Relaxed crystal structures

BeCo2N2 (Pm), relaxed in r2SCAN:
{"group": "Pm", "cell": {"a": 3.494, "b": 2.8, "c": 4.601, "beta": 96.36}, "sites": [["Be", "1a", 0, 0, 0], ["Co", "1a", 0.1681, 0, 0.5021], ["Co", "1b", 0.4999, 0.5, 0.9187], ["N", "1a", 0.6846, 0, 0.6906], ["N", "1b", 0.07, 0.5, 0.1774]]}

BeCo2N2 (Pm), no spin, relaxed in r2SCAN:
{"group": "Pm", "cell": {"a": 3.563, "b": 2.742, "c": 4.35, "beta": 94.81}, "sites": [["Be", "1a", 0, 0, 0], ["Co", "1a", 0.1819, 0, 0.5144], ["Co", "1b", 0.4978, 0.5, 0.9126], ["N", "1a", 0.6825, 0, 0.6739], ["N", "1b", 0.0874, 0.5, 0.2002]]}

Co6C9Te8 (P-3m1), relaxed in r2SCAN:
{"group": "P-3m1", "cell": {"a": 7.487, "c": 16.076}, "sites": [["Co", "1a", 0, 0, 0], ["Co", "3e", 0.5, 0, 0], ["Co", "2c", 0, 0, 0.1693], ["Co", "6i", 0.5, 0.5, 0.1693], ["Te", "2d", "1/3", "2/3", 0.9101], ["Te", "6i", 0.1667, 0.8333, 0.0899], ["Te", "2d", "1/3", "2/3", 0.2558], ["Te", "6i", 0.8333, 0.1667, 0.2558], ["C", "6i", 0.1111, 0.8889, 0.4999], ["C", "6i", 0.4444, 0.5556, 0.4997], ["C", "6i", 0.7778, 0.2222, 0.5004]]}
